Relaxed surfaces of Mg2GaAlCu2 (Ama2)

Miller indices refer to the conventional cell with roughly a = 8.3 Å, b = 8.8 Å, c = 5.0 Å. A slab's termination, or an adsorbate's site, needn't be the most stable one. Unless it was free, the lattice is the bulk crystal's, which may come from another functional.

A (100) slab (2 Al, 4 Cu, 2 Ga and 4 Mg atoms), relaxed in RPBE with the first 6 atoms held:
12
Lattice="5.1462 0 0 2.5731 4.4965 0 0 0 21.2435" pbc="T T F"
Al 6.415 3.75 5.734
Cu 5.159 1.56 6.078
Cu 3.913 3.739 6.063
Mg 2.552 1.514 7.466
Ga 0.055 0 8.03
Mg 5.125 2.983 8.594
Cu 1.287 0.771 10.169
Al 3.822 0.774 10.216
Cu 2.563 2.996 10.185
Mg 5.104 3.034 11.694
Ga 5.128 0.04 12.561
Mg 2.504 1.551 12.737

A (100) slab (2 Al, 4 Cu, 2 Ga and 4 Mg atoms), relaxed in RPBE with the first 6 atoms held:
12
Lattice="5.1462 0 0 2.5731 4.4965 0 0 0 21.2435" pbc="T T F"
Mg 2.507 1.537 6.038
Ga 5.117 0.033 6.229
Mg 5.101 3.023 7.068
Cu 1.296 0.766 8.594
Al 3.797 0.773 8.594
Cu 2.563 2.973 8.594
Mg 5.173 2.974 10.183
Ga 2.618 4.44 10.725
Mg 2.589 1.472 11.462
Cu 5.178 1.515 12.697
Cu 3.928 3.703 12.71
Al 6.434 3.706 13.059

A (100) slab with H added as an adsorbate (2 Al, 4 Cu, 2 Ga, 1 H and 4 Mg atoms), relaxed in RPBE with the first 6 atoms held:
13
Lattice="5.1462 0 0 2.5731 4.4965 0 0 0 21.2435" pbc="T T F"
Mg 2.507 1.537 6.038
Ga 5.117 0.033 6.229
Mg 5.101 3.023 7.068
Cu 1.296 0.766 8.594
Al 3.797 0.773 8.594
Cu 2.563 2.973 8.594
Mg 5.146 2.989 10.149
Ga 2.622 4.423 10.736
Mg 2.562 1.477 11.416
Cu 5.144 1.618 12.558
Cu 3.871 3.762 12.85
Al 6.411 3.76 13.028
H 2.659 3.628 14.079

A (100) slab with H added as an adsorbate (2 Al, 4 Cu, 2 Ga, 1 H and 4 Mg atoms), relaxed in RPBE with the first 6 atoms held:
13
Lattice="5.1462 0 0 2.5731 4.4965 0 0 0 21.2435" pbc="T T F"
Mg 2.507 1.537 6.038
Ga 5.117 0.033 6.229
Mg 5.101 3.023 7.068
Cu 1.296 0.766 8.594
Al 3.797 0.773 8.594
Cu 2.563 2.973 8.594
Mg 5.165 2.98 10.193
Ga 2.619 4.469 10.735
Mg 2.627 1.498 11.473
Cu 5.235 1.534 12.78
Cu 3.959 3.756 12.797
Al 6.465 3.727 13.021
H 2.732 4.488 13.917

A (100) slab with H added as an adsorbate (2 Al, 4 Cu, 2 Ga, 1 H and 4 Mg atoms), relaxed in RPBE with the first 6 atoms held:
13
Lattice="5.1462 0 0 2.5731 4.4965 0 0 0 21.2435" pbc="T T F"
Mg 2.507 1.537 6.038
Ga 5.117 0.033 6.229
Mg 5.101 3.023 7.068
Cu 1.296 0.766 8.594
Al 3.797 0.773 8.594
Cu 2.563 2.973 8.594
Mg 5.19 2.987 10.178
Ga 2.652 4.47 10.709
Mg 2.576 1.476 11.478
Cu 5.167 1.52 12.74
Cu 3.92 3.714 12.75
Al 6.462 3.729 13.001
H 3.731 2.161 13.366

A (100) slab with CH3 added as an adsorbate (2 Al, 1 C, 4 Cu, 2 Ga, 3 H and 4 Mg atoms), relaxed in RPBE with the first 6 atoms held:
16
Lattice="5.1462 0 0 2.5731 4.4965 0 0 0 21.2435" pbc="T T F"
Mg 2.507 1.537 6.038
Ga 5.117 0.033 6.229
Mg 5.101 3.023 7.068
Cu 1.296 0.766 8.594
Al 3.797 0.773 8.594
Cu 2.563 2.973 8.594
Mg 5.176 2.993 10.102
Ga 2.588 4.439 10.724
Mg 2.673 1.543 11.438
Cu 5.306 1.629 12.537
Cu 4.081 3.805 12.544
Al 6.515 3.794 13.25
C 6.956 3.963 15.217
H 4.775 0.457 15.483
H 2.544 3.204 15.521
H 6.026 3.794 15.781

A (100) slab with CH3 added as an adsorbate (2 Al, 1 C, 4 Cu, 2 Ga, 3 H and 4 Mg atoms), relaxed in RPBE with the first 6 atoms held:
16
Lattice="5.1462 0 0 2.5731 4.4965 0 0 0 21.2435" pbc="T T F"
Al 6.415 3.75 5.734
Cu 5.159 1.56 6.078
Cu 3.913 3.739 6.063
Mg 2.552 1.514 7.466
Ga 0.055 0 8.03
Mg 5.125 2.983 8.594
Cu 1.28 0.775 10.154
Al 3.784 0.779 10.24
Cu 2.545 2.97 10.155
Mg 5.164 2.975 11.669
Ga 2.627 4.428 12.368
Mg 2.609 1.445 13.115
C 2.498 1.539 15.261
H 1.584 2.067 15.567
H 2.483 0.518 15.67
H 3.376 2.075 15.652
